Relaxed structures: Cmcm Fe3Al2Si4(010) on F-43m InAs(110)

3 cells of Fe3Al2Si4(010) on 4 of InAs(110), with [100] along [1-1-1]; the film is strained by −0.2% and −2.9% in the plane and +1.6% along its normal. The learned potential PET-MAD placed the film on the substrate, for up to three pairs of terminations. DFT then relaxed up to 6 Å on each side of the interface, with the rest of the substrate held and the rest of the film rigid, and the same atoms of each slab alone.

The interface (24 Al, 44 As, 36 Fe, 44 In and 48 Si atoms), relaxed in r2SCAN+rVV10:
196
Lattice="8.6093 6.0877 0 -8.6093 6.0877 0 0 0 50.4" pbc="T T F"
As -2.147 1.722 7.536
As 2.158 1.722 7.536
As -2.147 7.81 7.536
As 2.158 7.81 7.536
In 0.003 0.433 8.268
In -4.302 6.521 8.268
In 0.003 6.521 8.268
In 4.307 6.521 8.268
In -2.143 3.034 9.847
In 2.162 3.034 9.847
In -2.143 9.122 9.847
In 2.162 9.122 9.847
As -4.296 4.554 9.97
As 0.009 4.555 9.97
As 4.314 4.554 9.97
As 0.009 10.642 9.97
In 0.003 0.021 12.122
As -2.148 1.553 12.063
As 2.156 1.553 12.063
In -4.301 6.109 12.122
In 0.003 6.109 12.122
In 4.308 6.109 12.122
As -2.148 7.641 12.063
As 2.156 7.641 12.063
In -2.152 3.044 14.239
In 2.152 3.044 14.239
As -4.305 4.566 14.239
As 0 4.566 14.239
As 4.305 4.566 14.239
In -2.152 9.132 14.239
In 2.152 9.132 14.239
As 0 10.653 14.239
In 0 0 16.391
As -2.152 1.522 16.391
As 2.152 1.522 16.391
In -4.305 6.088 16.391
In 0 6.088 16.391
In 4.305 6.088 16.391
As -2.152 7.61 16.391
As 2.152 7.61 16.391
In -2.152 3.044 18.544
In 2.152 3.044 18.544
As -4.305 4.566 18.544
As 0 4.566 18.544
As 4.305 4.566 18.544
In -2.152 9.132 18.544
In 2.152 9.132 18.544
As 0 10.653 18.544
In 0 0 20.696
As -2.152 1.522 20.696
As 2.152 1.522 20.696
In -4.305 6.088 20.696
In 0 6.088 20.696
In 4.305 6.088 20.696
As -2.152 7.61 20.696
As 2.152 7.61 20.696
In -2.152 3.044 22.848
In 2.152 3.044 22.848
As -4.305 4.566 22.848
As 0 4.566 22.848
As 4.305 4.566 22.848
In -2.152 9.132 22.848
In 2.152 9.132 22.848
As 0 10.653 22.848
As 2.139 7.564 24.946
As 6.426 7.583 24.925
In -0.018 0.018 25.002
As 2.093 1.576 25.043
In -4.369 6.12 25.001
In -0.035 6.089 25.016
In 4.269 6.057 24.997
As -2.205 7.615 25.044
In -2.112 3.312 26.798
In 2.175 9.207 26.958
As -0.099 10.531 27.052
As 4.168 4.543 27.168
As -4.315 4.647 27.176
In 2.052 2.954 27.325
As 0.01 4.754 27.301
In -2.287 9.078 27.266
As -2.083 1.644 28.797
In 4.294 6.517 28.894
In -0.502 6.657 29.241
As -6.545 7.038 29.158
As 1.691 8.139 29.407
As -2.771 7.923 29.627
In 0.449 10.939 29.586
In -4.242 5.662 29.706
Al -2.95 2.787 30.795
Al 1.384 2.461 30.885
Al 4.279 4.392 30.923
Al -0.1 4.603 30.927
Al 7.206 6.642 30.912
Al 2.691 6.564 31.009
Fe 1.413 8.587 31.926
Fe -2.945 8.657 31.94
Fe -4.288 4.565 32.035
Fe -5.837 6.625 32.017
Fe -1.441 6.563 31.995
Fe 4.952 6.577 31.992
Fe -0.05 10.758 32.027
Fe 2.077 4.529 32.088
Fe -0.735 2.593 32.151
Si 6.322 4.73 32.306
Si 3.678 8.502 32.305
Si 0.553 0.705 32.438
Si 3.414 2.651 32.392
Si -2.082 4.434 32.41
Si 0.736 6.448 32.425
Si -0.768 8.67 32.734
Si -3.647 6.624 32.833
Si 2.132 10.628 32.775
Si 3.547 5.57 33.398
Si 6.38 7.631 33.372
Si 0.668 3.57 33.485
Si 2.018 7.776 34.004
Si -3.525 9.513 34.012
Si -0.691 11.551 34.048
Si -3.737 3.69 34.052
Si -0.877 5.738 34.072
Si -6.415 7.476 34.08
Fe -5.089 5.585 34.442
Fe -2.185 7.641 34.443
Fe 0.664 9.643 34.412
Fe -0.062 1.536 34.525
Fe -1.493 3.572 34.519
Fe 2.828 3.558 34.487
Fe 1.396 5.601 34.489
Fe 5.679 5.596 34.459
Fe 4.252 7.614 34.458
Al -2.85 5.478 35.572
Al -7.323 5.702 35.575
Al 0.049 7.515 35.564
Al -4.423 7.748 35.563
Al 2.892 9.531 35.562
Al -1.575 9.771 35.564
Si 3.536 5.594 35.746
Si 6.403 7.622 35.74
Si 0.663 3.563 35.782
Si -5.075 5.594 36.875
Si -2.205 7.623 36.875
Si 0.665 9.653 36.875
Al 0.037 1.392 36.998
Al 2.907 3.421 36.998
Al -1.579 3.709 36.998
Al 5.777 5.451 36.998
Al 1.291 5.738 36.998
Al 4.16 7.767 36.998
Fe 0.665 3.566 38.068
Fe -7.226 5.593 38.117
Fe -2.924 5.599 38.118
Fe 3.535 5.595 38.068
Fe -4.356 7.622 38.117
Fe -0.055 7.628 38.118
Fe 6.405 7.624 38.068
Fe -1.487 9.652 38.117
Fe 2.815 9.657 38.118
Si 2.007 1.662 38.517
Si -3.547 3.438 38.519
Si 4.877 3.691 38.517
Si -0.677 5.468 38.519
Si 7.746 5.721 38.517
Si 2.192 7.497 38.519
Si -5.078 5.596 39.232
Si -2.208 7.625 39.232
Si 0.662 9.655 39.232
Si -0.773 2.554 39.46
Si 2.097 4.583 39.46
Si 4.966 6.612 39.46
Si -2.308 4.726 40.222
Si -7.845 6.464 40.22
Si 0.562 6.756 40.222
Si -4.976 8.493 40.22
Si 3.432 8.785 40.222
Si -2.106 10.522 40.22
Fe -2.914 2.542 40.541
Fe 1.369 2.562 40.537
Fe -0.044 4.571 40.541
Fe 4.239 4.591 40.537
Fe 2.826 6.6 40.541
Fe 7.108 6.62 40.537
Fe -3.642 6.611 40.579
Fe -0.772 8.64 40.579
Fe 2.098 10.669 40.579
Si -0.761 2.543 41.791
Al -4.224 4.389 41.836
Si 2.108 4.572 41.791
Al -1.354 6.418 41.836
Si 4.978 6.601 41.791
Al -5.928 6.795 41.83
Al 1.516 8.447 41.836
Al -3.058 8.824 41.83
Al -0.188 10.853 41.83
Si -3.639 6.609 42.973
Si -0.77 8.638 42.973
Si 2.1 10.667 42.973

The strained slab of Cmcm Fe3Al2Si4(010) alone (24 Al, 36 Fe and 48 Si atoms), relaxed in r2SCAN+rVV10:
108
Lattice="8.6093 6.0877 0 -8.6093 6.0877 0 0 0 25.6" pbc="T T F"
Al 1.38 2.462 6.716
Al -3.091 2.697 6.716
Al 4.25 4.491 6.716
Al -0.221 4.726 6.716
Al 7.119 6.52 6.716
Al 2.649 6.756 6.716
Fe -0.856 2.58 7.826
Fe -4.406 4.557 7.831
Fe 2.014 4.609 7.826
Fe -1.536 6.586 7.832
Fe 4.884 6.638 7.826
Fe -5.915 6.69 7.832
Fe 1.334 8.616 7.832
Fe -3.045 8.719 7.831
Fe -0.175 10.748 7.831
Si 0.482 0.687 8.186
Si 3.352 2.716 8.186
Si -2.194 4.473 8.186
Si 6.222 4.745 8.186
Si 0.676 6.502 8.186
Si 3.546 8.531 8.186
Si -3.726 6.638 8.659
Si -0.856 8.667 8.659
Si 2.014 10.697 8.659
Si 0.579 3.594 9.219
Si 3.449 5.623 9.219
Si 6.319 7.652 9.219
Si -3.837 3.753 9.859
Si -0.967 5.782 9.86
Si -6.484 7.494 9.86
Si 1.903 7.811 9.86
Si -3.614 9.523 9.86
Si -0.744 11.553 9.86
Fe -0.142 1.569 10.295
Fe -1.569 3.59 10.295
Fe 2.728 3.598 10.295
Fe -5.16 5.623 10.349
Fe 1.3 5.619 10.295
Fe 5.597 5.627 10.295
Fe 4.17 7.649 10.295
Fe -2.291 7.653 10.349
Fe 0.579 9.682 10.349
Al -2.918 5.495 11.406
Al -7.402 5.751 11.406
Al -0.048 7.525 11.406
Al -4.533 7.78 11.406
Al 2.822 9.554 11.406
Al -1.663 9.809 11.406
Si 0.579 3.593 11.566
Si 3.449 5.623 11.566
Si 6.319 7.652 11.566
Si -5.16 5.622 12.705
Si -2.29 7.652 12.705
Si 0.58 9.681 12.705
Al -0.048 1.42 12.827
Al 2.822 3.45 12.827
Al -1.664 3.737 12.828
Al 5.692 5.479 12.827
Al 1.206 5.766 12.828
Al 4.075 7.795 12.828
Fe 0.58 3.594 13.898
Fe -7.311 5.621 13.947
Fe -3.009 5.627 13.948
Fe 3.45 5.623 13.898
Fe -4.442 7.65 13.947
Fe -0.14 7.656 13.948
Fe 6.32 7.652 13.898
Fe -1.572 9.68 13.947
Fe 2.73 9.686 13.948
Si 1.922 1.69 14.347
Si -3.632 3.467 14.349
Si 4.792 3.72 14.347
Si -0.763 5.496 14.349
Si 7.661 5.749 14.347
Si 2.107 7.525 14.349
Si -5.163 5.624 15.062
Si -2.293 7.654 15.062
Si 0.577 9.683 15.062
Si -0.858 2.582 15.29
Si 2.011 4.611 15.29
Si 4.881 6.64 15.29
Si -7.93 6.492 16.05
Si -5.061 8.521 16.05
Si -2.191 10.55 16.05
Si -2.393 4.755 16.052
Si 0.477 6.784 16.052
Si 3.347 8.813 16.052
Fe -2.999 2.57 16.371
Fe 1.284 2.59 16.366
Fe -0.129 4.599 16.371
Fe 4.153 4.619 16.366
Fe -3.727 6.639 16.409
Fe 2.741 6.628 16.371
Fe 7.023 6.648 16.366
Fe -0.857 8.668 16.409
Fe 2.012 10.697 16.409
Si -0.846 2.571 17.621
Si 2.023 4.6 17.621
Si 4.893 6.629 17.621
Al -4.309 4.417 17.666
Al -1.439 6.446 17.666
Al -6.013 6.823 17.659
Al 1.431 8.476 17.666
Al -3.143 8.852 17.659
Al -0.274 10.881 17.659
Si -3.724 6.637 18.803
Si -0.855 8.666 18.803
Si 2.015 10.695 18.803

The interface (24 Al, 44 As, 36 Fe, 44 In and 48 Si atoms), relaxed in r2SCAN+rVV10:
196
Lattice="8.6093 6.0877 0 -8.6093 6.0877 0 0 0 48" pbc="T T F"
As -2.147 1.722 6.556
As 2.158 1.722 6.556
As -2.147 7.81 6.556
As 2.158 7.81 6.556
In 0.003 0.433 7.289
In -4.302 6.521 7.289
In 0.003 6.521 7.289
In 4.307 6.521 7.289
In -2.143 3.034 8.868
In 2.162 3.034 8.868
In -2.143 9.122 8.868
In 2.162 9.122 8.868
As -4.296 4.554 8.99
As 0.009 4.555 8.99
As 4.314 4.554 8.99
As 0.009 10.642 8.99
In 0.003 0.021 11.143
As -2.148 1.553 11.084
As 2.156 1.553 11.084
In -4.301 6.109 11.143
In 0.003 6.109 11.143
In 4.308 6.109 11.143
As -2.148 7.641 11.084
As 2.156 7.641 11.084
In -2.152 3.044 13.26
In 2.152 3.044 13.26
As -4.305 4.566 13.26
As 0 4.566 13.26
As 4.305 4.566 13.26
In -2.152 9.132 13.26
In 2.152 9.132 13.26
As 0 10.653 13.26
In 0 0 15.412
As -2.152 1.522 15.412
As 2.152 1.522 15.412
In -4.305 6.088 15.412
In 0 6.088 15.412
In 4.305 6.088 15.412
As -2.152 7.61 15.412
As 2.152 7.61 15.412
In -2.152 3.044 17.564
In 2.152 3.044 17.564
As -4.305 4.566 17.564
As 0 4.566 17.564
As 4.305 4.566 17.564
In -2.152 9.132 17.564
In 2.152 9.132 17.564
As 0 10.653 17.564
In 0 0 19.717
As -2.152 1.522 19.717
As 2.152 1.522 19.717
In -4.305 6.088 19.717
In 0 6.088 19.717
In 4.305 6.088 19.717
As -2.152 7.61 19.717
As 2.152 7.61 19.717
In -2.152 3.044 21.869
In 2.152 3.044 21.869
As -4.305 4.566 21.869
As 0 4.566 21.869
As 4.305 4.566 21.869
In -2.152 9.132 21.869
In 2.152 9.132 21.869
As 0 10.653 21.869
In 4.248 6.178 23.917
In 0.05 6.124 23.956
As -6.447 7.558 24.033
As -2.135 7.573 23.972
As 6.436 7.609 24.017
In -4.3 6.037 24.103
As 2.131 7.705 24.058
In -0.014 12.161 24.076
As 0.054 4.421 25.934
As 4.29 4.509 25.91
In -2.138 9.205 26.03
In -2.206 3.127 26.104
In 2.212 2.939 26.223
In 2.171 9.223 26.239
As -0.018 10.734 26.348
As -4.343 4.676 26.403
As -2.373 7.31 27.839
In -0.06 5.905 28.026
In 4.332 5.956 28.038
As 2.106 7.445 28.148
As -2.472 1.849 28.379
As 2.191 1.679 28.645
In 0.443 11.803 28.775
In -4.354 5.853 28.964
Si -2.097 8.256 29.89
Si -0.119 9.317 30.311
Al -3.011 3.215 30.421
Si -6.395 4.552 30.402
Al -1.425 1.071 30.493
Al 1.417 3.122 30.474
Al 4.432 4.918 30.451
Al -0.094 5.308 30.529
Al 2.758 7.212 30.481
Fe -4.381 5.078 31.61
Fe -5.842 7.129 31.677
Fe 0.036 11.298 31.735
Fe -0.76 3.156 31.799
Fe 2.167 5.131 31.813
Fe 4.973 7.156 31.827
Fe -1.36 7.264 31.817
Fe -2.846 9.235 31.772
Fe 1.384 9.202 31.944
Si 0.546 1.317 32.047
Si 3.481 3.223 32.024
Si -2.087 5.06 31.967
Si 6.344 5.326 32.04
Si 3.656 8.989 32.046
Si 0.862 6.999 32.127
Si -3.609 7.151 32.312
Si -6.469 5.178 32.774
Si -0.774 9.285 32.803
Si -2.178 2.103 33.107
Si 0.693 4.146 33.126
Si 3.58 6.142 33.161
Si 2.236 1.962 33.717
Si -3.704 4.285 33.68
Si 5.089 4.007 33.764
Si 7.974 6.044 33.774
Si -0.832 6.281 33.776
Si 2.074 8.295 33.87
Fe -4.965 6.215 34.134
Fe -0.013 2.117 34.21
Fe -1.481 4.139 34.189
Fe 2.853 4.104 34.202
Fe 5.732 6.161 34.224
Fe -2.248 8.152 34.206
Fe 4.31 8.214 34.234
Fe 0.703 10.246 34.24
Fe 1.429 6.141 34.256
Al -5.629 4.045 35.3
Al -2.802 6.016 35.298
Al -7.261 6.309 35.301
Al 0.038 8.064 35.308
Al -4.428 8.332 35.304
Al -1.554 10.345 35.305
Si -2.165 2.109 35.469
Si 0.695 4.137 35.472
Si 3.575 6.167 35.486
Si -5.04 6.169 36.594
Si -2.171 8.198 36.594
Si 0.699 10.227 36.594
Al 0.078 1.977 36.722
Al 2.948 4.006 36.722
Al -1.547 4.275 36.723
Al 5.817 6.035 36.722
Al 1.323 6.304 36.723
Al 4.192 8.333 36.723
Fe -2.168 2.11 37.809
Fe 0.702 4.14 37.809
Fe 3.571 6.169 37.809
Fe -5.755 4.136 37.859
Fe -7.191 6.175 37.857
Fe -2.885 6.165 37.859
Fe -4.322 8.204 37.857
Fe -0.016 8.194 37.859
Fe -1.452 10.233 37.857
Si 2.042 2.246 38.251
Si -3.508 4.002 38.253
Si 4.911 4.275 38.251
Si -0.638 6.032 38.253
Si 7.781 6.304 38.251
Si 2.231 8.061 38.253
Si -5.039 6.17 38.927
Si -2.169 8.199 38.927
Si 0.7 10.228 38.927
Si -0.736 3.127 39.21
Si 2.133 5.156 39.21
Si 5.003 7.185 39.21
Si 0.794 0.964 39.963
Si 3.664 2.993 39.963
Si 6.534 5.022 39.963
Si -2.263 5.288 39.964
Si 0.607 7.317 39.964
Si 3.477 9.346 39.964
Fe -1.457 1.097 40.285
Fe -2.885 3.123 40.291
Fe 1.413 3.127 40.285
Fe -6.473 5.156 40.317
Fe -0.015 5.152 40.291
Fe 4.283 5.156 40.285
Fe -3.603 7.185 40.317
Fe 2.854 7.181 40.291
Fe -0.733 9.214 40.317
Al -4.25 5.051 41.412
Al -1.38 7.08 41.412
Al -5.83 7.286 41.41
Al 1.489 9.109 41.412
Al -2.96 9.315 41.41
Al -0.091 11.344 41.41
Si -0.725 3.117 41.544
Si 2.145 5.146 41.544
Si 5.015 7.176 41.544

The strained slab of Cmcm Fe3Al2Si4(010) alone (24 Al, 36 Fe and 48 Si atoms), relaxed in r2SCAN+rVV10:
108
Lattice="8.6093 6.0877 0 -8.6093 6.0877 0 0 0 24" pbc="T T F"
Si -6.314 4.867 6.444
Si -3.381 6.954 6.44
Al 1.502 3.013 6.549
Si -0.916 9.49 6.48
Al -1.364 0.998 6.595
Al -2.965 3.248 6.633
Al 4.376 5.036 6.6
Al -0.071 5.264 6.578
Al 2.783 7.275 6.577
Fe -0.743 3.149 7.631
Fe 2.146 5.152 7.639
Fe 5.011 7.19 7.623
Fe -4.322 5.166 7.693
Fe -5.758 7.18 7.69
Fe -1.373 7.26 7.689
Fe -2.911 9.194 7.699
Fe 1.333 9.173 7.69
Fe 0.029 11.275 7.698
Si 0.616 1.263 8.02
Si 3.46 3.251 8.016
Si -2.067 5.088 8.003
Si 6.372 5.271 8.012
Si 0.834 7.009 8.048
Si 3.616 9.097 8.005
Si -6.476 5.175 8.788
Si -3.616 7.203 8.782
Si -0.743 9.238 8.846
Si -2.171 2.126 9.029
Si 0.706 4.143 9.022
Si 3.578 6.173 9.025
Si 2.243 1.968 9.723
Si 5.099 4.007 9.722
Si -3.692 4.277 9.71
Si 7.981 6.047 9.724
Si -0.83 6.329 9.731
Si 2.029 8.348 9.732
Fe -0.022 2.136 10.129
Fe -1.439 4.153 10.118
Fe 2.847 4.151 10.133
Fe 1.433 6.16 10.149
Fe 5.723 6.182 10.118
Fe 4.289 8.194 10.117
Fe -5.032 6.171 10.201
Fe -2.185 8.197 10.205
Fe 0.718 10.25 10.205
Al -5.652 4.017 11.274
Al -2.794 6.039 11.274
Al -7.278 6.311 11.284
Al 0.072 8.083 11.287
Al -4.416 8.336 11.283
Al -1.542 10.367 11.271
Si -2.165 2.12 11.401
Si 0.702 4.148 11.403
Si 3.572 6.179 11.403
Si -5.037 6.177 12.545
Si -2.167 8.207 12.545
Si 0.702 10.236 12.545
Al 0.081 1.986 12.672
Al 2.951 4.015 12.672
Al -1.544 4.284 12.673
Al 5.821 6.044 12.672
Al 1.326 6.313 12.673
Al 4.195 8.342 12.673
Fe -2.165 2.119 13.759
Fe -5.752 4.145 13.809
Fe 0.705 4.149 13.759
Fe -7.188 6.184 13.807
Fe -2.882 6.174 13.809
Fe 3.574 6.178 13.759
Fe -4.319 8.213 13.807
Fe -0.013 8.203 13.809
Fe -1.449 10.242 13.807
Si 2.045 2.255 14.201
Si -3.505 4.011 14.203
Si 4.915 4.284 14.201
Si -0.635 6.04 14.203
Si 7.784 6.313 14.201
Si 2.234 8.07 14.203
Si -5.036 6.179 14.877
Si -2.166 8.208 14.877
Si 0.703 10.237 14.877
Si -0.733 3.136 15.161
Si 2.136 5.165 15.161
Si 5.006 7.194 15.161
Si 0.797 0.973 15.914
Si 3.667 3.002 15.914
Si 6.537 5.031 15.914
Si -2.26 5.297 15.914
Si 0.61 7.326 15.914
Si 3.48 9.355 15.914
Fe -1.453 1.106 16.235
Fe -2.882 3.132 16.241
Fe 1.416 3.135 16.235
Fe -0.012 5.161 16.241
Fe 4.286 5.165 16.235
Fe 2.858 7.19 16.241
Fe -6.469 5.165 16.267
Fe -3.6 7.194 16.267
Fe -0.73 9.223 16.267
Al -4.247 5.06 17.362
Al -1.377 7.089 17.362
Al -5.827 7.295 17.36
Al 1.492 9.118 17.362
Al -2.957 9.324 17.36
Al -0.087 11.353 17.36
Si -0.722 3.126 17.494
Si 2.148 5.155 17.494
Si 5.018 7.184 17.494

The interface (24 Al, 44 As, 36 Fe, 44 In and 48 Si atoms), relaxed in r2SCAN+rVV10:
196
Lattice="8.6093 6.0877 0 -8.6093 6.0877 0 0 0 50.4" pbc="T T F"
As -2.147 1.722 7.605
As 2.158 1.722 7.605
As -2.147 7.81 7.605
As 2.158 7.81 7.605
In 0.003 0.433 8.337
In -4.302 6.521 8.337
In 0.003 6.521 8.337
In 4.307 6.521 8.337
In -2.143 3.034 9.916
In 2.162 3.034 9.916
In -2.143 9.122 9.916
In 2.162 9.122 9.916
As -4.296 4.554 10.039
As 0.009 4.555 10.039
As 4.314 4.554 10.039
As 0.009 10.642 10.039
As -2.148 1.553 12.132
As 2.156 1.553 12.132
As -2.148 7.641 12.132
As 2.156 7.641 12.132
In 0.003 0.021 12.191
In -4.301 6.109 12.191
In 0.003 6.109 12.191
In 4.308 6.109 12.191
In -2.152 3.044 14.308
In 2.152 3.044 14.308
As -4.305 4.566 14.308
As 0 4.566 14.308
As 4.305 4.566 14.308
In -2.152 9.132 14.308
In 2.152 9.132 14.308
As 0 10.653 14.308
In 0 0 16.46
As -2.152 1.522 16.46
As 2.152 1.522 16.46
In -4.305 6.088 16.46
In 0 6.088 16.46
In 4.305 6.088 16.46
As -2.152 7.61 16.46
As 2.152 7.61 16.46
In -2.152 3.044 18.613
In 2.152 3.044 18.613
As -4.305 4.566 18.613
As 0 4.566 18.613
As 4.305 4.566 18.613
In -2.152 9.132 18.613
In 2.152 9.132 18.613
As 0 10.653 18.613
In 0 0 20.765
As -2.152 1.522 20.765
As 2.152 1.522 20.765
In -4.305 6.088 20.765
In 0 6.088 20.765
In 4.305 6.088 20.765
As -2.152 7.61 20.765
As 2.152 7.61 20.765
In -2.152 3.044 22.917
In 2.152 3.044 22.917
As -4.305 4.566 22.917
As 0 4.566 22.917
As 4.305 4.566 22.917
In -2.152 9.132 22.917
In 2.152 9.132 22.917
As 0 10.653 22.917
As -2.121 1.5 25.049
In 4.307 6.12 25.042
In -0.021 6.157 25.002
As -6.43 7.59 25.021
In -8.576 6.078 25.069
In -4.277 6.051 25.111
As -2.178 7.647 25.105
As 2.158 7.647 25.117
In 2.107 3.162 27.059
As -0.072 4.608 27.11
In -2.147 2.937 27.243
As 4.299 4.602 27.182
As -0.005 10.673 27.235
As -4.239 4.517 27.286
In -2.154 9.176 27.27
In 2.148 9.162 27.307
As -6.341 7.508 28.944
In 0.091 6.159 29.211
In -4.15 6.074 29.419
As 6.518 7.431 29.448
In 4.173 5.902 29.456
As -2.039 7.739 29.525
In 0.223 11.994 29.515
As 2.268 7.84 29.626
Si -2.729 3.151 30.936
Si 0.939 4.502 31.046
Al 2.335 2.252 31.195
Al 3.534 8.998 31.635
Si 3.288 4.754 31.694
Si -4.878 6.188 31.95
Si -1.934 8.376 31.895
Al 1.278 6.977 32.016
Si 0.41 11.08 31.952
Al -0.182 2.656 32.128
Al -1.703 5.03 32.083
Al 5.617 6.722 32.079
Fe -4.579 8.861 33.113
Fe -6.077 4.71 33.24
Fe -7.259 6.945 33.189
Fe -0.09 8.946 33.232
Fe -2.323 2.737 33.276
Fe 0.465 4.871 33.33
Fe -3.05 6.825 33.267
Fe 3.407 6.769 33.26
Fe -1.634 10.864 33.257
Si -0.972 0.827 33.576
Si 1.834 3.062 33.645
Si -3.733 4.577 33.567
Si 4.737 4.924 33.617
Si -0.771 6.773 33.596
Si 2.13 8.63 33.649
Si -2.356 8.87 34.229
Si -5.181 6.8 34.305
Si 0.484 10.937 34.386
Si -0.93 3.797 34.633
Si 1.963 5.829 34.642
Si 4.831 7.821 34.617
Si 0.638 1.634 35.269
Si 3.508 3.637 35.283
Si -5.329 3.931 35.295
Si 6.372 5.668 35.296
Si -2.435 5.935 35.263
Si 0.429 8.014 35.309
Fe -1.617 1.745 35.698
Fe -3.068 3.764 35.692
Fe 1.237 3.817 35.722
Fe -6.634 5.838 35.733
Fe -0.187 5.843 35.727
Fe 4.118 5.802 35.704
Fe 2.699 7.824 35.733
Fe -3.761 7.875 35.716
Fe -0.948 9.843 35.755
Al 2.587 1.902 36.847
Al -4.384 5.682 36.841
Al 8.324 5.962 36.843
Al 5.446 3.932 36.861
Al -1.528 7.684 36.853
Al 1.335 9.749 36.861
Si -0.906 3.788 36.998
Si 1.964 5.818 36.998
Si 4.833 7.847 36.998
Si -6.646 5.818 38.102
Si -3.777 7.847 38.102
Si -0.907 9.876 38.102
Al -1.537 1.639 38.261
Al 1.333 3.668 38.261
Al -3.146 3.913 38.264
Al 4.203 5.698 38.261
Al -0.276 5.942 38.264
Al 2.594 7.971 38.264
Fe -0.906 3.789 39.337
Fe 1.964 5.818 39.337
Fe 4.833 7.848 39.337
Fe -4.489 5.811 39.366
Fe -1.619 7.84 39.366
Fe -5.93 7.856 39.364
Fe -3.06 9.886 39.364
Fe 1.251 9.87 39.366
Fe -0.191 11.915 39.364
Si 0.424 1.911 39.784
Si -5.102 3.636 39.789
Si 3.294 3.941 39.784
Si -2.232 5.665 39.789
Si 6.164 5.97 39.784
Si 0.638 7.694 39.789
Si -6.643 5.818 40.423
Si -3.773 7.848 40.423
Si -0.904 9.877 40.423
Si -2.342 2.775 40.99
Si 0.528 4.804 40.99
Si 3.398 6.833 40.99
Si -0.813 0.618 41.471
Si 2.057 2.647 41.471
Si 4.927 4.676 41.471
Si -3.868 4.935 41.477
Si -0.998 6.964 41.477
Si 1.872 8.993 41.477
Fe -0.158 2.731 41.805
Fe -1.653 4.846 41.811
Fe 2.712 4.76 41.805
Fe -5.208 6.836 41.801
Fe 5.582 6.789 41.805
Fe 1.216 6.875 41.811
Fe -2.339 8.865 41.801
Fe 4.086 8.904 41.811
Fe 0.531 10.895 41.801
Al 1.183 0.837 42.893
Al 4.053 2.867 42.893
Al -5.867 4.717 42.896
Al 6.923 4.896 42.893
Al -2.997 6.746 42.896
Al -0.127 8.775 42.896

The strained slab of Cmcm Fe3Al2Si4(010) alone (24 Al, 36 Fe and 48 Si atoms), relaxed in r2SCAN+rVV10:
108
Lattice="8.6093 6.0877 0 -8.6093 6.0877 0 0 0 25.6" pbc="T T F"
Si -2.394 2.792 6.638
Si 0.935 4.657 6.703
Al 2.44 2.335 7.178
Si -4.914 6.403 7.799
Al -0.17 2.651 7.906
Al 1.231 6.925 7.949
Si -2.086 8.65 7.911
Al 4.1 9.004 7.944
Al -1.746 4.905 7.965
Al 5.703 6.785 7.976
Si 0.39 11.173 8.017
Si 2.784 4.765 8.185
Fe -7.292 6.952 9.143
Fe -5.991 4.799 9.178
Fe 0.53 4.828 9.218
Fe 3.433 6.815 9.162
Fe -3.049 6.867 9.176
Fe -4.568 8.917 9.174
Fe -0.084 8.96 9.158
Fe -1.61 10.895 9.204
Fe -2.296 2.813 9.302
Si 4.775 4.984 9.523
Si -0.778 6.751 9.465
Si 2.142 8.684 9.492
Si -0.969 0.909 9.557
Si 1.818 3.006 9.649
Si -3.68 4.673 9.568
Si -5.176 6.84 10.183
Si -2.345 8.899 10.256
Si 0.547 10.934 10.37
Si -0.887 3.837 10.595
Si 1.966 5.869 10.572
Si 4.852 7.866 10.563
Si 3.522 3.687 11.247
Si -5.309 3.954 11.234
Si 6.39 5.7 11.246
Si -2.411 5.989 11.213
Si 0.444 8.038 11.201
Si 0.646 1.645 11.257
Fe -0.167 5.867 11.642
Fe 4.131 5.852 11.643
Fe 2.709 7.857 11.647
Fe -1.601 1.781 11.665
Fe -3.044 3.811 11.669
Fe 1.252 3.847 11.688
Fe -6.594 5.877 11.684
Fe -3.773 7.875 11.668
Fe -0.909 9.885 11.695
Al 2.609 1.934 12.809
Al 5.47 3.952 12.806
Al -4.359 5.698 12.798
Al 8.345 5.979 12.804
Al -1.501 7.726 12.791
Al 1.359 9.762 12.801
Si -0.884 3.815 12.948
Si 1.985 5.844 12.948
Si 4.855 7.873 12.948
Si -6.625 5.844 14.051
Si -3.755 7.874 14.051
Si -0.885 9.903 14.051
Al -1.515 1.666 14.211
Al 1.355 3.695 14.211
Al -3.124 3.939 14.213
Al 4.224 5.724 14.211
Al -0.254 5.968 14.213
Al 2.615 7.997 14.213
Fe -0.885 3.815 15.287
Fe -4.467 5.838 15.315
Fe 1.985 5.845 15.287
Fe -5.909 7.883 15.313
Fe -1.598 7.867 15.315
Fe 4.855 7.874 15.287
Fe -3.039 9.912 15.313
Fe 1.272 9.896 15.315
Fe -0.169 11.941 15.313
Si 0.446 1.938 15.733
Si -5.08 3.662 15.738
Si 3.316 3.967 15.733
Si -2.211 5.691 15.738
Si 6.186 5.996 15.733
Si 0.659 7.721 15.738
Si -6.622 5.845 16.373
Si -3.752 7.874 16.373
Si -0.882 9.903 16.373
Si -2.32 2.801 16.939
Si 0.55 4.83 16.939
Si 3.42 6.86 16.939
Si -0.791 0.644 17.42
Si 2.079 2.673 17.42
Si 4.949 4.703 17.42
Si -3.846 4.961 17.426
Si -0.976 6.99 17.426
Si 1.894 9.02 17.426
Fe -0.136 2.757 17.755
Fe 2.734 4.786 17.755
Fe -1.632 4.872 17.76
Fe 5.604 6.816 17.755
Fe -5.187 6.863 17.75
Fe 1.238 6.902 17.76
Fe -2.317 8.892 17.75
Fe 4.108 8.931 17.76
Fe 0.553 10.921 17.75
Al 1.205 0.864 18.842
Al 4.074 2.893 18.842
Al -5.845 4.743 18.845
Al 6.944 4.922 18.842
Al -2.976 6.772 18.845
Al -0.106 8.802 18.845
